Relaxed structures: Mg5PtZn4

In Mg5PtZn4, one Mg atom in 20 (next to 6 Mg and 8 Zn) was replaced by Li or Al. All runs used one cell of 40 atoms, in which the atoms and the lattice relaxed.

Mg5PtZn4 (P4/mmm), relaxed in r2SCAN (doubtful: the k-mesh, or the interpolation on it, may be too coarse):
{"group": "P4/mmm", "cell": {"a": 3.271, "c": 15.821}, "sites": [["Mg", "1a", 0, 0, 0], ["Mg", "2g", 0, 0, 0.2056], ["Mg", "2g", 0, 0, 0.4088], ["Pt", "1d", 0.5, 0.5, 0.5], ["Zn", "2h", 0.5, 0.5, 0.1022], ["Zn", "2h", 0.5, 0.5, 0.31]]}

Mg5PtZn4 (P4/mmm), relaxed in PBEsol (doubtful: the k-mesh, or the interpolation on it, may be too coarse):
{"group": "P4/mmm", "cell": {"a": 3.268, "c": 15.756}, "sites": [["Mg", "1a", 0, 0, 0], ["Mg", "2g", 0, 0, 0.2059], ["Mg", "2g", 0, 0, 0.4088], ["Pt", "1d", 0.5, 0.5, 0.5], ["Zn", "2h", 0.5, 0.5, 0.1023], ["Zn", "2h", 0.5, 0.5, 0.3105]]}

Mg5PtZn4 (P4/mmm), relaxed in HSE06 (doubtful: the k-mesh, or the interpolation on it, may be too coarse):
{"group": "P4/mmm", "cell": {"a": 3.304, "c": 15.989}, "sites": [["Mg", "1a", 0, 0, 0], ["Mg", "2g", 0, 0, 0.2068], ["Mg", "2g", 0, 0, 0.4108], ["Pt", "1d", 0.5, 0.5, 0.5], ["Zn", "2h", 0.5, 0.5, 0.1026], ["Zn", "2h", 0.5, 0.5, 0.3122]]}

Li substituting for Mg (next to 6 Mg and 8 Zn) in Mg5PtZn4 (P4/mmm), 1 in 20, relaxed in r2SCAN (doubtful: the k-mesh, or the interpolation on it, may be too coarse):
{"group": "I4mm", "cell": {"a": 6.517, "c": 31.638}, "sites": [["Li", "2a", 0, 0, 0.1043], ["Mg", "2a", 0, 0, 0.2044], ["Mg", "2a", 0, 0, 0.2956], ["Mg", "2a", 0, 0, 0.3951], ["Mg", "2a", 0, 0, 0.5058], ["Mg", "2a", 0, 0, 0.6018], ["Mg", "2a", 0, 0, 0.7022], ["Mg", "2a", 0, 0, 0.7946], ["Mg", "2a", 0, 0, 0.8991], ["Mg", "2a", 0, 0, 0.9963], ["Mg", "4b", 0, 0.5, 0.0013], ["Mg", "4b", 0, 0.5, 0.1025], ["Mg", "4b", 0, 0.5, 0.2034], ["Mg", "4b", 0, 0.5, 0.2952], ["Mg", "4b", 0, 0.5, 0.3978], ["Pt", "8c", 0.2493, 0.2493, 0.7495], ["Zn", "8c", 0.2311, 0.2311, 0.0529], ["Zn", "8c", 0.2379, 0.2379, 0.4498], ["Zn", "8c", 0.2423, 0.2423, 0.1528], ["Zn", "8c", 0.2457, 0.2457, 0.8451]]}

Li substituting for Mg (next to 6 Mg and 8 Zn) in Mg5PtZn4 (P4/mmm), 1 in 20, relaxed in PBEsol (doubtful: the k-mesh, or the interpolation on it, may be too coarse):
{"group": "I4mm", "cell": {"a": 6.506, "c": 31.53}, "sites": [["Li", "2a", 0, 0, 0.1046], ["Mg", "2a", 0, 0, 0.2042], ["Mg", "2a", 0, 0, 0.2955], ["Mg", "2a", 0, 0, 0.3948], ["Mg", "2a", 0, 0, 0.5062], ["Mg", "2a", 0, 0, 0.6019], ["Mg", "2a", 0, 0, 0.7021], ["Mg", "2a", 0, 0, 0.7946], ["Mg", "2a", 0, 0, 0.8991], ["Mg", "2a", 0, 0, 0.996], ["Mg", "4b", 0, 0.5, 0.0013], ["Mg", "4b", 0, 0.5, 0.1027], ["Mg", "4b", 0, 0.5, 0.2033], ["Mg", "4b", 0, 0.5, 0.2952], ["Mg", "4b", 0, 0.5, 0.3976], ["Pt", "8c", 0.2492, 0.2492, 0.7494], ["Zn", "8c", 0.2303, 0.2303, 0.0532], ["Zn", "8c", 0.2373, 0.2373, 0.4498], ["Zn", "8c", 0.2425, 0.2425, 0.1529], ["Zn", "8c", 0.2457, 0.2457, 0.8449]]}

Li substituting for Mg (next to 6 Mg and 8 Zn) in Mg5PtZn4 (P4/mmm), 1 in 20, relaxed in HSE06 (doubtful: the k-mesh, or the interpolation on it, may be too coarse):
{"group": "I4mm", "cell": {"a": 6.583, "c": 31.992}, "sites": [["Li", "2a", 0, 0, 0.1047], ["Mg", "2a", 0, 0, 0.2055], ["Mg", "2a", 0, 0, 0.2947], ["Mg", "2a", 0, 0, 0.3942], ["Mg", "2a", 0, 0, 0.5064], ["Mg", "2a", 0, 0, 0.6023], ["Mg", "2a", 0, 0, 0.7032], ["Mg", "2a", 0, 0, 0.7934], ["Mg", "2a", 0, 0, 0.8988], ["Mg", "2a", 0, 0, 0.9958], ["Mg", "4b", 0, 0.5, 0.0013], ["Mg", "4b", 0, 0.5, 0.103], ["Mg", "4b", 0, 0.5, 0.2044], ["Mg", "4b", 0, 0.5, 0.2942], ["Mg", "4b", 0, 0.5, 0.3972], ["Pt", "8c", 0.2492, 0.2492, 0.7495], ["Zn", "8c", 0.2309, 0.2309, 0.053], ["Zn", "8c", 0.2369, 0.2369, 0.4497], ["Zn", "8c", 0.2419, 0.2419, 0.1538], ["Zn", "8c", 0.2453, 0.2453, 0.8442]]}

Al substituting for Mg (next to 6 Mg and 8 Zn) in Mg5PtZn4 (P4/mmm), 1 in 20, relaxed in r2SCAN (doubtful: the k-mesh, or the interpolation on it, may be too coarse):
{"group": "I4mm", "cell": {"a": 6.45, "c": 32.435}, "sites": [["Al", "2a", 0, 0, 0.1098], ["Mg", "2a", 0, 0, 0.2044], ["Mg", "2a", 0, 0, 0.2956], ["Mg", "2a", 0, 0, 0.3912], ["Mg", "2a", 0, 0, 0.5086], ["Mg", "2a", 0, 0, 0.6007], ["Mg", "2a", 0, 0, 0.7039], ["Mg", "2a", 0, 0, 0.7936], ["Mg", "2a", 0, 0, 0.9002], ["Mg", "2a", 0, 0, 0.9915], ["Mg", "4b", 0, 0.5, 0.0006], ["Mg", "4b", 0, 0.5, 0.1025], ["Mg", "4b", 0, 0.5, 0.2044], ["Mg", "4b", 0, 0.5, 0.2951], ["Mg", "4b", 0, 0.5, 0.3977], ["Pt", "8c", 0.2496, 0.2496, 0.2494], ["Zn", "8c", 0.2201, 0.2201, 0.0529], ["Zn", "8c", 0.2255, 0.2255, 0.4488], ["Zn", "8c", 0.2406, 0.2406, 0.8453], ["Zn", "8c", 0.2488, 0.2488, 0.6537]]}

Al substituting for Mg (next to 6 Mg and 8 Zn) in Mg5PtZn4 (P4/mmm), 1 in 20, relaxed in PBEsol (doubtful: the k-mesh, or the interpolation on it, may be too coarse):
{"group": "I4mm", "cell": {"a": 6.432, "c": 32.431}, "sites": [["Al", "2a", 0, 0, 0.1104], ["Mg", "2a", 0, 0, 0.2043], ["Mg", "2a", 0, 0, 0.2957], ["Mg", "2a", 0, 0, 0.3905], ["Mg", "2a", 0, 0, 0.5092], ["Mg", "2a", 0, 0, 0.6007], ["Mg", "2a", 0, 0, 0.7041], ["Mg", "2a", 0, 0, 0.7935], ["Mg", "2a", 0, 0, 0.9003], ["Mg", "2a", 0, 0, 0.991], ["Mg", "4b", 0, 0.5, 0.0006], ["Mg", "4b", 0, 0.5, 0.1026], ["Mg", "4b", 0, 0.5, 0.2043], ["Mg", "4b", 0, 0.5, 0.2951], ["Mg", "4b", 0, 0.5, 0.3976], ["Pt", "8c", 0.2494, 0.2494, 0.2494], ["Zn", "8c", 0.2187, 0.2187, 0.0529], ["Zn", "8c", 0.2234, 0.2234, 0.4488], ["Zn", "8c", 0.2399, 0.2399, 0.8451], ["Zn", "8c", 0.2477, 0.2477, 0.6539]]}

Al substituting for Mg (next to 6 Mg and 8 Zn) in Mg5PtZn4 (P4/mmm), 1 in 20, relaxed in HSE06 (doubtful: the k-mesh, or the interpolation on it, may be too coarse):
{"group": "I4mm", "cell": {"a": 6.521, "c": 32.738}, "sites": [["Al", "2a", 0, 0, 0.1107], ["Mg", "2a", 0, 0, 0.2053], ["Mg", "2a", 0, 0, 0.2946], ["Mg", "2a", 0, 0, 0.3906], ["Mg", "2a", 0, 0, 0.5086], ["Mg", "2a", 0, 0, 0.6009], ["Mg", "2a", 0, 0, 0.7052], ["Mg", "2a", 0, 0, 0.7928], ["Mg", "2a", 0, 0, 0.8996], ["Mg", "2a", 0, 0, 0.9913], ["Mg", "4b", 0, 0.5, 0.0006], ["Mg", "4b", 0, 0.5, 0.1031], ["Mg", "4b", 0, 0.5, 0.2054], ["Mg", "4b", 0, 0.5, 0.2941], ["Mg", "4b", 0, 0.5, 0.397], ["Pt", "8c", 0.2496, 0.2496, 0.2494], ["Zn", "8c", 0.2207, 0.2207, 0.053], ["Zn", "8c", 0.226, 0.226, 0.4485], ["Zn", "8c", 0.2415, 0.2415, 0.8443], ["Zn", "8c", 0.2475, 0.2475, 0.6547]]}
